Relaxed crystal structures

LiInSn2 (P212121), relaxed in r2SCAN:
{"group": "P2_12_12_1", "cell": {"a": 6.508, "b": 11.612, "c": 6.217}, "sites": [["Sn", "4a", 0.2612, 0.2383, 0.2432], ["In", "4a", 0.6093, 0.1144, 0.0916], ["Sn", "4a", 0.9204, 0.114, 0.421], ["Li", "4a", 0.0349, 0.9118, 0.0881]]}

LiInSn2 (P42/ncm), relaxed in r2SCAN:
{"group": "P4_2/ncm", "origin": 2, "cell": {"a": 6.382, "c": 11.165}, "sites": [["In", "4b", 0.75, 0.25, 0.75], ["Sn", "8i", 0.0872, 0.0872, 0.3915], ["Li", "4e", 0.25, 0.25, 0.1413]]}

LiInSn2 (P43212), relaxed in r2SCAN:
{"group": "P4_32_12", "cell": {"a": 6.938, "c": 8.427}, "sites": [["In", "4a", 0.1636, 0.1636, 0], ["Sn", "8b", 0.2053, 0.396, 0.2885], ["Li", "4a", 0.4764, 0.4764, 0]]}

KLiIn (I-42m), relaxed in r2SCAN:
{"group": "I-42m", "cell": {"a": 9.217, "c": 8.756}, "sites": [["K", "8f", 0.3057, 0, 0], ["Li", "8i", 0.1854, 0.1854, 0.3082], ["In", "8i", 0.1181, 0.1181, 0.6291]]}

NaLiIn (I-4), relaxed in r2SCAN:
{"group": "I-4", "cell": {"a": 8.245, "c": 9.256}, "sites": [["In", "8g", 0.1044, 0.1589, 0.1094], ["Li", "8g", 0.1269, 0.2451, 0.786], ["Na", "8g", 0.3025, -0.0417, 0.5692]]}

K3Li5In4 (I222), relaxed in r2SCAN:
{"group": "I222", "cell": {"a": 10.016, "b": 8.933, "c": 7.718}, "sites": [["In", "8k", 0.0992, 0.1249, 0.6528], ["Li", "8k", 0.1923, 0.1867, 0.3075], ["Li", "2a", 0, 0, 0], ["K", "4e", 0.3324, 0, 0], ["K", "2d", 0, 0.5, 0]]}

CsLiIn (I-42m), relaxed in r2SCAN:
{"group": "I-42m", "cell": {"a": 9.805, "c": 9.249}, "sites": [["Cs", "8f", 0.3018, 0, 0], ["Li", "8i", 0.1729, 0.1729, 0.3211], ["In", "8i", 0.1132, 0.1132, 0.625]]}
